Relaxed surfaces of Pd29Se4 (P4mm)

Miller indices refer to the conventional cell with roughly a = 5.5 Å, c = 17.6 Å. A slab's termination, or an adsorbate's site, needn't be the most stable one. Unless it was free, the lattice is the bulk crystal's, which may come from another functional.

A (001) slab (29 Pd and 4 Se atoms, net moment 7.2 μB), relaxed in r2SCAN+rVV10 with the first 12 atoms held:
33
Lattice="5.5364 0 0 0 5.5364 0 0 0 29.5014" pbc="T T F"
Pd 1.383 1.383 12.583
Pd 4.153 1.383 12.583
Pd 1.383 4.153 12.583
Pd 4.153 4.153 12.583
Pd 0 0 14.527
Pd 2.768 0 14.489
Pd 0 2.768 14.489
Pd 2.768 2.768 14.527
Pd 1.384 1.384 16.431
Pd 4.152 1.384 16.431
Pd 1.384 4.152 16.431
Pd 4.152 4.152 16.431
Se 0 0 7.188
Se 2.768 2.768 7.187
Pd 1.384 1.384 8.66
Pd 4.152 1.384 8.66
Pd 1.384 4.152 8.66
Pd 4.152 4.152 8.66
Pd 0 0 10.598
Pd 2.768 2.768 10.599
Pd 2.768 0 10.681
Pd 0 2.768 10.681
Pd 0 0 18.336
Pd 2.768 2.768 18.34
Pd 2.768 0 18.406
Pd 0 2.768 18.406
Pd 1.399 1.399 20.339
Pd 4.138 1.399 20.339
Pd 1.399 4.138 20.339
Pd 4.138 4.138 20.339
Se 2.768 0 21.906
Se 0 2.768 21.906
Pd 0 0 22.302

A (111) slab (87 Pd and 12 Se atoms, net moment 16.2 μB), relaxed in r2SCAN+rVV10 with the first 41 atoms held:
99
Lattice="7.8296 0 0 3.9148 17.9191 0 0 0 26.3942" pbc="T T F"
Pd 3.915 0.665 10.96
Pd 7.83 0.66 10.983
Pd 3.915 10.536 11.176
Pd 7.83 10.535 11.176
Pd 1.957 2.636 11.414
Pd 5.872 2.636 11.414
Pd 5.858 12.49 11.614
Pd 9.802 12.49 11.614
Pd 3.915 4.492 11.83
Pd 7.83 4.492 11.828
Pd 7.83 14.462 12.055
Pd 1.957 6.351 12.245
Pd 5.872 6.351 12.245
Se 3.915 16.672 12.55
Se 7.83 16.758 12.569
Pd 3.915 8.247 12.67
Pd 7.83 8.247 12.669
Pd 1.946 0.235 12.882
Pd 5.884 0.235 12.882
Pd 5.872 10.175 13.101
Pd 9.787 10.175 13.101
Pd 3.915 2.122 13.304
Pd 7.83 2.138 13.308
Pd 3.915 12.065 13.51
Pd 7.83 12.059 13.538
Pd 1.958 4.065 13.739
Pd 5.871 4.065 13.739
Se 5.872 13.577 13.863
Se 9.787 13.577 13.863
Pd 3.915 5.962 14.164
Pd 7.83 5.961 14.164
Pd 1.958 7.819 14.58
Pd 5.872 7.819 14.58
Pd 3.915 17.729 14.781
Pd 7.83 17.724 14.804
Pd 3.915 9.68 14.996
Pd 7.83 9.681 14.997
Pd 1.957 1.781 15.234
Pd 5.872 1.781 15.234
Pd 5.887 11.634 15.434
Pd 9.773 11.634 15.434
Pd 3.915 1.854 7.173
Pd 7.83 1.872 7.174
Pd 1.96 3.641 7.636
Pd 5.869 3.641 7.636
Pd 3.915 5.417 8.038
Pd 7.83 5.408 8.037
Pd 1.949 7.233 8.456
Pd 5.881 7.233 8.456
Se 3.915 17.708 8.584
Se 7.83 17.775 8.589
Pd 3.915 9.058 8.858
Pd 7.83 9.109 8.87
Pd 1.943 1.197 9.004
Pd 5.887 1.197 9.004
Pd 5.814 10.957 9.314
Pd 9.845 10.957 9.314
Pd 7.83 12.708 9.536
Pd 3.915 3.058 9.555
Pd 7.83 3.063 9.559
Pd 3.915 12.931 9.692
Pd 1.958 4.956 9.951
Pd 5.872 4.956 9.951
Se 5.973 14.291 9.953
Se 9.686 14.291 9.953
Pd 3.915 15.755 10.197
Pd 3.915 6.814 10.365
Pd 7.83 6.824 10.36
Pd 1.957 8.676 10.779
Pd 5.872 8.676 10.779
Pd 3.915 3.633 15.629
Pd 7.83 3.651 15.619
Pd 1.964 5.496 16.049
Pd 5.865 5.496 16.049
Pd 3.915 13.603 16.111
Pd 3.915 7.365 16.463
Pd 7.83 7.355 16.453
Se 3.915 15.995 16.554
Pd 5.881 17.383 16.678
Pd 9.778 17.383 16.678
Pd 5.883 9.255 16.857
Pd 9.777 9.255 16.857
Pd 3.915 1.423 17.132
Pd 7.83 1.366 17.093
Pd 3.915 11.072 17.41
Pd 7.83 11.166 17.392
Pd 1.935 3.245 17.544
Pd 5.894 3.245 17.544
Se 5.824 12.528 17.782
Se 9.835 12.528 17.782
Pd 3.915 5.08 17.957
Pd 7.83 5.1 17.956
Se 7.83 17.159 18.058
Pd 1.962 6.915 18.371
Pd 5.868 6.915 18.371
Pd 3.915 8.703 18.782
Pd 7.83 8.691 18.758
Pd 5.908 10.504 19.224
Pd 9.751 10.504 19.224

A (102) slab (87 Pd and 12 Se atoms, net moment 20.1 μB), relaxed in r2SCAN+rVV10 with the first 33 atoms held:
99
Lattice="5.5364 0 0 0 20.6972 0 0 0 27.4836" pbc="T T F"
Se 0 9.163 11.817
Pd 1.394 7.116 12.148
Pd 4.142 7.116 12.148
Pd 0 4.678 12.255
Pd 2.768 4.737 12.291
Pd 1.384 2.327 12.403
Pd 4.152 2.327 12.403
Pd 0 20.643 12.534
Pd 2.768 20.675 12.554
Pd 1.383 18.292 12.685
Pd 4.153 18.292 12.685
Pd 0 15.87 12.789
Pd 2.768 15.945 12.836
Pd 1.392 13.492 12.93
Pd 4.144 13.492 12.93
Se 2.768 11.472 13.28
Se 2.768 7.682 14.156
Pd 0 8.078 14.407
Pd 1.394 5.624 14.504
Pd 4.142 5.624 14.504
Pd 2.768 3.198 14.594
Pd 0 3.256 14.63
Pd 1.384 0.846 14.742
Pd 4.152 0.846 14.742
Pd 0 19.194 14.893
Pd 2.768 19.162 14.873
Pd 1.383 16.812 15.022
Pd 4.153 16.812 15.022
Pd 2.768 14.403 15.136
Pd 0 14.464 15.174
Pd 1.392 12.02 15.255
Pd 4.144 12.02 15.255
Se 0 10.066 15.666
Se 0 11.772 7.243
Pd 1.406 9.844 7.334
Pd 4.13 9.844 7.334
Pd 0 7.5 7.591
Pd 2.768 7.553 7.621
Pd 1.38 5.211 7.727
Pd 4.156 5.211 7.727
Pd 0 2.896 7.86
Pd 2.768 2.908 7.865
Pd 1.39 0.587 8.001
Pd 4.146 0.587 8.001
Pd 2.768 18.969 8.141
Pd 0 18.955 8.159
Pd 1.36 16.645 8.254
Pd 4.176 16.645 8.254
Se 2.768 14.699 8.484
Se 2.768 10.544 9.278
Pd 0 11.041 9.644
Pd 1.392 8.548 9.811
Pd 4.144 8.548 9.811
Pd 2.768 6.13 9.94
Pd 0 6.181 9.973
Pd 1.386 3.79 10.081
Pd 4.15 3.79 10.081
Pd 0 1.443 10.218
Pd 2.768 1.432 10.217
Pd 1.39 19.782 10.363
Pd 4.146 19.782 10.363
Pd 1.395 15.003 10.538
Pd 4.142 15.003 10.538
Pd 0 17.432 10.499
Pd 2.768 17.396 10.514
Se 0 13.044 10.95
Se 0 6.15 16.532
Pd 0 1.713 16.939
Pd 2.768 1.756 16.929
Pd 1.399 4.135 16.86
Pd 4.137 4.135 16.86
Pd 1.388 20.057 17.067
Pd 4.148 20.057 17.067
Pd 0 17.688 17.208
Pd 2.768 17.705 17.212
Pd 1.386 15.339 17.349
Pd 4.151 15.339 17.349
Pd 0 12.93 17.446
Pd 2.768 13.002 17.496
Pd 1.399 10.559 17.6
Pd 4.137 10.559 17.6
Se 2.768 8.565 18.03
Se 2.768 4.554 18.959
Pd 0 5.262 19.053
Pd 1.357 2.574 19.187
Pd 4.18 2.574 19.187
Pd 0 0.226 19.269
Pd 2.768 0.217 19.275
Pd 1.389 18.56 19.42
Pd 4.148 18.56 19.42
Pd 0 16.222 19.565
Pd 2.768 16.205 19.557
Pd 1.379 13.867 19.693
Pd 4.157 13.867 19.693
Pd 0 11.542 19.816
Pd 2.768 11.471 19.796
Pd 1.372 9.096 19.927
Pd 4.164 9.096 19.927
Se 0 7.218 20.48

A (103) slab (87 Pd and 12 Se atoms, net moment 19.7 μB), relaxed in r2SCAN+rVV10 with the first 44 atoms held:
99
Lattice="5.5364 0 0 0 24.1171 0 0 0 28.4542" pbc="T T F"
Pd 0 23.788 11.525
Pd 0 15.829 11.601
Pd 2.768 23.852 11.586
Pd 1.383 2.066 11.893
Pd 4.153 2.066 11.893
Pd 0 4.401 12.201
Pd 2.768 4.429 12.227
Pd 1.384 6.763 12.535
Pd 4.152 6.763 12.535
Pd 0 9.099 12.845
Pd 2.768 9.149 12.892
Pd 1.394 11.511 13.213
Pd 4.142 11.511 13.213
Se 0 17.535 13.222
Pd 1.392 19.531 13.198
Pd 4.144 19.531 13.198
Se 0 13.583 13.286
Pd 2.768 21.893 13.544
Pd 0 21.945 13.593
Pd 1.383 0.161 13.899
Pd 4.153 0.161 13.899
Pd 0 2.523 14.235
Pd 2.768 2.495 14.208
Pd 1.384 4.856 14.542
Pd 4.152 4.856 14.542
Pd 0 7.243 14.9
Pd 2.768 7.193 14.852
Pd 1.394 9.591 15.235
Pd 4.142 9.591 15.235
Se 2.768 15.565 15.168
Pd 1.392 17.614 15.217
Pd 4.144 17.614 15.217
Se 2.768 11.676 15.293
Pd 0 19.975 15.539
Pd 0 12.016 15.616
Pd 2.768 20.039 15.6
Pd 1.383 22.371 15.907
Pd 4.153 22.371 15.907
Pd 0 0.589 16.215
Pd 2.768 0.616 16.241
Pd 1.384 2.95 16.549
Pd 4.152 2.95 16.549
Pd 0 5.286 16.859
Pd 2.768 5.336 16.907
Se 2.768 23.594 7.079
Pd 1.359 1.415 7.24
Pd 4.177 1.415 7.24
Pd 0 3.691 7.594
Pd 2.768 3.709 7.574
Pd 1.393 5.998 7.884
Pd 4.143 5.998 7.884
Pd 0 8.29 8.195
Pd 2.768 8.295 8.205
Pd 1.385 10.585 8.521
Pd 4.152 10.585 8.521
Pd 0 12.856 8.864
Pd 2.768 12.868 8.89
Pd 1.392 23.427 9.144
Pd 4.144 23.427 9.144
Pd 1.363 15.182 9.167
Pd 4.173 15.182 9.167
Se 0 21.433 9.154
Pd 2.768 1.648 9.595
Pd 0 1.692 9.591
Pd 1.391 4.019 9.91
Pd 4.145 4.019 9.91
Pd 2.768 6.346 10.22
Pd 0 6.361 10.219
Pd 1.387 8.684 10.543
Pd 4.15 8.684 10.543
Pd 0 11.049 10.911
Pd 2.768 11.003 10.876
Se 2.768 15.577 11.104
Se 2.768 19.412 11.167
Pd 1.388 21.452 11.172
Pd 4.148 21.452 11.172
Pd 1.403 13.415 11.256
Pd 4.133 13.415 11.256
Pd 1.411 7.653 17.228
Pd 4.126 7.653 17.228
Pd 1.379 15.696 17.156
Pd 4.158 15.696 17.156
Se 0 13.757 17.332
Se 0 9.683 17.354
Pd 2.768 18.047 17.539
Pd 0 18.118 17.582
Pd 1.38 20.418 17.915
Pd 4.156 20.418 17.915
Pd 0 22.746 18.247
Pd 2.768 22.723 18.232
Pd 1.38 0.926 18.552
Pd 4.157 0.926 18.552
Pd 2.768 3.195 18.877
Pd 0 3.255 18.891
Pd 1.424 5.515 19.242
Pd 4.112 5.515 19.242
Se 2.768 7.67 19.34
Pd 0 7.964 19.589
Se 0 6.018 21.089

A (101) slab (58 Pd and 8 Se atoms, net moment 14.1 μB), relaxed in r2SCAN+rVV10 with the first 25 atoms held:
66
Lattice="5.5364 0 0 0 18.3418 0 0 0 24.5559" pbc="T T F"
Pd 1.392 1.486 10.507
Pd 4.144 1.486 10.507
Se 2.768 15.353 10.551
Pd 0 15.8 10.692
Pd 0 7.458 10.955
Pd 2.768 7.495 10.966
Pd 1.394 13.452 11.412
Pd 4.142 13.452 11.412
Se 0 18.043 11.403
Pd 1.383 5.224 11.7
Pd 4.153 5.224 11.7
Pd 2.768 11.129 12.117
Pd 0 11.194 12.138
Pd 0 2.909 12.418
Pd 2.768 2.993 12.445
Pd 1.384 8.892 12.861
Pd 4.152 8.892 12.861
Pd 1.392 0.645 13.162
Pd 4.144 0.645 13.162
Se 0 14.517 13.19
Pd 2.768 6.623 13.594
Pd 0 6.66 13.606
Pd 1.394 12.623 14.031
Pd 4.142 12.623 14.031
Se 2.768 17.123 14.015
Pd 0 4.677 7.244
Pd 2.768 4.686 7.267
Pd 1.388 10.525 7.708
Pd 4.148 10.525 7.708
Pd 1.341 2.448 7.887
Pd 4.195 2.448 7.887
Se 0 16.034 8.19
Pd 0 8.295 8.299
Pd 2.768 8.289 8.308
Se 2.768 0.653 8.595
Pd 1.424 14.206 8.719
Pd 4.112 14.206 8.719
Pd 1.387 6.12 9.042
Pd 4.15 6.12 9.042
Pd 0 12.004 9.478
Pd 2.768 12.034 9.504
Pd 0 3.843 9.821
Pd 2.768 3.819 9.843
Pd 1.375 9.727 10.248
Pd 4.162 9.727 10.248
Pd 1.375 4.362 14.31
Pd 4.162 4.362 14.31
Pd 0 10.294 14.743
Pd 2.768 10.326 14.724
Pd 2.768 2.022 15.088
Pd 0 2.063 15.107
Pd 1.387 8.018 15.527
Pd 4.15 8.018 15.527
Pd 1.384 18.095 15.769
Pd 4.152 18.095 15.769
Se 2.768 13.593 15.945
Pd 0 14.254 15.866
Pd 0 5.828 16.241
Pd 2.768 5.833 16.234
Pd 1.345 11.771 16.673
Pd 4.191 11.771 16.673
Pd 1.388 3.597 16.843
Pd 4.148 3.597 16.843
Se 0 16.463 16.809
Pd 0 9.521 17.298
Pd 2.768 9.523 17.274

A (110) slab (87 Pd and 12 Se atoms, net moment 16.1 μB), relaxed in r2SCAN+rVV10 with the first 33 atoms held:
99
Lattice="7.8296 0 0 0 17.4863 0 0 0 24.0815" pbc="T T F"
Se 0 1.351 11.055
Se 3.915 1.44 11.055
Pd 1.946 2.87 11.055
Pd 5.884 2.87 11.055
Pd 0 4.821 11.055
Pd 3.915 4.804 11.055
Pd 1.958 6.795 11.055
Pd 5.871 6.795 11.055
Pd 0 8.738 11.055
Pd 3.915 8.738 11.055
Pd 1.958 10.642 11.055
Pd 5.872 10.642 11.055
Pd 0 12.55 11.055
Pd 3.915 12.549 11.055
Pd 1.943 14.552 11.055
Pd 5.887 14.552 11.055
Pd 3.915 16.573 11.055
Pd 0 2.87 13
Pd 3.915 2.87 13.024
Pd 1.957 4.892 13.012
Pd 5.872 4.892 13.012
Pd 0 6.795 13.013
Pd 3.915 6.795 13.011
Pd 1.957 8.7 13.012
Pd 5.872 8.7 13.012
Pd 0 10.642 13.013
Pd 3.915 10.642 13.012
Pd 1.957 12.618 13.012
Pd 5.872 12.618 13.012
Pd 0 14.552 12.998
Pd 3.915 14.552 13.027
Se 1.957 16.104 13.012
Se 5.872 16.104 13.012
Se 3.915 3.092 5.755
Se 0 1.622 6.928
Pd 1.964 3.006 7.138
Pd 5.865 3.006 7.138
Pd 1.944 14.333 7.138
Pd 5.885 14.333 7.138
Pd 0 4.906 7.212
Pd 3.915 4.986 7.177
Pd 1.935 6.834 7.178
Pd 5.895 6.834 7.178
Pd 0 8.734 7.173
Pd 3.915 8.718 7.17
Pd 1.959 10.606 7.165
Pd 5.871 10.606 7.165
Pd 3.915 12.444 7.164
Pd 0 12.455 7.186
Pd 0 0.012 8.846
Pd 3.915 2.861 9.05
Pd 3.915 14.442 9.043
Se 2.023 16.016 8.967
Se 5.807 16.016 8.967
Pd 0 2.858 9.073
Pd 1.961 4.888 9.127
Pd 5.869 4.888 9.127
Pd 0 6.804 9.138
Pd 3.915 6.794 9.128
Pd 1.962 8.705 9.117
Pd 5.867 8.705 9.117
Pd 0 10.609 9.123
Pd 3.915 10.625 9.12
Pd 0 14.598 9.051
Pd 1.933 12.555 9.15
Pd 5.897 12.555 9.15
Pd 0 4.882 14.916
Pd 3.915 4.885 14.916
Pd 1.956 6.824 14.946
Pd 5.874 6.824 14.946
Pd 3.915 8.726 14.945
Pd 1.959 10.636 14.943
Pd 5.871 10.636 14.943
Pd 3.915 12.551 14.93
Pd 1.951 2.926 15.02
Pd 5.879 2.926 15.02
Pd 0 8.74 14.954
Pd 0 12.545 14.953
Pd 1.951 14.534 14.982
Pd 5.879 14.534 14.982
Se 0 1.465 15.147
Se 3.915 1.505 15.136
Pd 0 16.544 15.417
Pd 1.956 5.004 16.897
Pd 5.873 5.004 16.897
Pd 0 6.836 16.905
Pd 3.915 6.842 16.908
Pd 1.945 8.717 16.897
Pd 5.884 8.717 16.897
Pd 0 10.64 16.906
Pd 3.915 10.571 16.902
Pd 2.025 12.506 16.873
Pd 5.805 12.506 16.873
Pd 3.915 14.455 16.917
Pd 0 3.138 16.952
Pd 3.915 3.146 16.951
Pd 0 14.17 17.138
Se 1.847 15.734 17.121
Se 5.982 15.734 17.121

A (112) slab (87 Pd and 12 Se atoms, net moment 17.1 μB), relaxed in r2SCAN+rVV10 with the first 49 atoms held:
99
Lattice="7.8296 0 0 0 19.1591 0 0 0 27.9971" pbc="T T F"
Pd 1.957 0.466 11.55
Pd 5.872 0.466 11.55
Pd 0 10.887 11.911
Pd 3.915 10.875 11.938
Se 0 15.593 11.889
Se 3.915 15.674 11.926
Pd 1.957 6.513 12.113
Pd 5.873 6.513 12.113
Pd 0 2.202 12.327
Pd 3.915 2.201 12.328
Pd 1.946 16.979 12.51
Pd 5.884 16.979 12.51
Se 1.957 12.298 12.559
Se 5.872 12.298 12.559
Pd 0 8.254 12.893
Pd 3.915 8.254 12.893
Pd 1.957 3.941 13.106
Pd 5.872 3.941 13.106
Pd 3.915 18.744 13.301
Pd 0 18.759 13.307
Pd 1.972 10.081 13.711
Pd 5.858 10.081 13.711
Pd 0 5.713 13.899
Pd 3.915 5.713 13.9
Pd 1.958 1.402 14.114
Pd 5.871 1.402 14.114
Pd 0 16.184 14.286
Pd 3.915 16.175 14.308
Pd 0 11.926 14.537
Pd 1.957 7.517 14.707
Pd 5.872 7.517 14.707
Pd 0 3.175 14.908
Pd 3.915 3.176 14.908
Pd 1.957 18.025 15.123
Pd 5.872 18.025 15.123
Pd 0 9.276 15.511
Pd 3.915 9.287 15.484
Se 3.915 13.993 15.462
Se 0 14.074 15.499
Pd 1.958 4.913 15.686
Pd 5.872 4.913 15.686
Pd 0 0.601 15.901
Pd 3.915 0.602 15.9
Se 1.957 10.698 16.132
Se 5.872 10.698 16.132
Pd 1.969 15.379 16.083
Pd 5.86 15.379 16.083
Pd 0 6.655 16.466
Pd 3.915 6.654 16.466
Pd 0 0.633 7.209
Pd 3.915 0.645 7.207
Pd 1.955 2.272 8.037
Pd 5.874 2.272 8.037
Se 0 17.557 8.184
Se 3.915 17.562 8.162
Pd 0 3.901 8.793
Pd 3.915 3.904 8.789
Pd 1.958 18.78 8.886
Pd 5.872 18.78 8.886
Pd 1.958 5.585 9.561
Pd 5.872 5.585 9.561
Pd 0 1.285 9.81
Pd 3.915 1.299 9.807
Pd 0 7.317 10.339
Pd 3.915 7.313 10.336
Pd 1.955 3.049 10.582
Pd 5.874 3.049 10.582
Pd 0 17.776 10.665
Pd 3.915 17.808 10.657
Pd 1.961 9.076 11.174
Pd 5.869 9.076 11.174
Pd 0 4.788 11.351
Pd 3.915 4.786 11.352
Pd 3.915 13.414 11.511
Pd 1.959 2.332 16.665
Pd 5.871 2.332 16.665
Pd 0 17.185 16.83
Pd 3.915 17.192 16.839
Pd 1.896 8.435 17.311
Pd 5.934 8.435 17.311
Pd 0 4.065 17.434
Pd 3.915 4.082 17.442
Pd 1.958 18.964 17.676
Pd 5.872 18.964 17.676
Pd 1.938 5.823 18.216
Pd 5.891 5.823 18.216
Pd 3.915 10.035 18.215
Pd 0 1.536 18.458
Pd 3.915 1.54 18.452
Pd 3.915 7.44 19.14
Pd 1.96 3.226 19.227
Pd 5.87 3.226 19.227
Pd 0 7.562 19.164
Se 2.02 8.821 19.781
Se 5.81 8.821 19.781
Pd 0 4.867 19.978
Pd 3.915 4.869 20.002
Pd 1.928 6.534 20.802
Pd 5.902 6.534 20.802

A (100) slab (58 Pd and 8 Se atoms, net moment 13.6 μB), relaxed in r2SCAN+rVV10 with the first 25 atoms held:
66
Lattice="5.5364 0 0 0 17.4863 0 0 0 28.121" pbc="T T F"
Se 2.768 1.351 12.676
Pd 2.768 4.821 12.676
Pd 0 4.892 12.676
Pd 0 8.7 12.676
Pd 2.768 8.738 12.676
Pd 2.768 12.55 12.676
Pd 0 12.618 12.676
Se 0 16.104 12.676
Pd 1.392 2.87 14.052
Pd 4.144 2.87 14.052
Pd 1.383 6.795 14.061
Pd 4.153 6.795 14.061
Pd 1.384 10.642 14.061
Pd 4.152 10.642 14.061
Pd 1.394 14.552 14.05
Pd 4.142 14.552 14.05
Se 0 1.44 15.445
Pd 0 4.804 15.445
Pd 2.768 4.892 15.445
Pd 0 8.738 15.445
Pd 2.768 8.7 15.445
Pd 0 12.549 15.445
Pd 2.768 12.618 15.445
Se 2.768 16.104 15.445
Pd 0 16.573 15.445
Se 0 16.103 7.607
Pd 1.408 14.406 8.488
Pd 4.129 14.406 8.488
Pd 1.39 10.578 8.677
Pd 4.146 10.578 8.677
Se 2.768 15.974 9.83
Se 0 1.645 9.86
Pd 0 12.551 9.891
Pd 2.768 12.591 9.904
Pd 0 8.644 9.951
Pd 2.768 8.637 9.964
Pd 0 16.717 10.041
Pd 1.393 2.887 11.326
Pd 4.143 2.887 11.326
Pd 1.391 6.751 11.297
Pd 4.145 6.751 11.297
Pd 1.375 10.644 11.325
Pd 4.161 10.644 11.325
Pd 1.392 14.53 11.293
Pd 4.145 14.53 11.293
Pd 1.376 6.823 16.793
Pd 4.161 6.823 16.793
Pd 1.364 14.582 16.834
Pd 4.172 14.582 16.834
Pd 1.393 2.859 16.862
Pd 4.143 2.859 16.862
Pd 1.39 10.642 16.862
Pd 4.146 10.642 16.862
Pd 2.768 4.907 18.13
Pd 0 12.628 18.093
Pd 2.768 12.605 18.1
Pd 0 4.925 18.157
Pd 0 8.787 18.217
Pd 2.768 8.787 18.211
Se 2.768 1.523 18.465
Pd 1.387 6.922 19.52
Pd 4.15 6.922 19.52
Pd 1.34 3.048 19.635
Pd 4.196 3.048 19.635
Pd 2.768 5.039 20.826
Pd 0 5.027 20.856
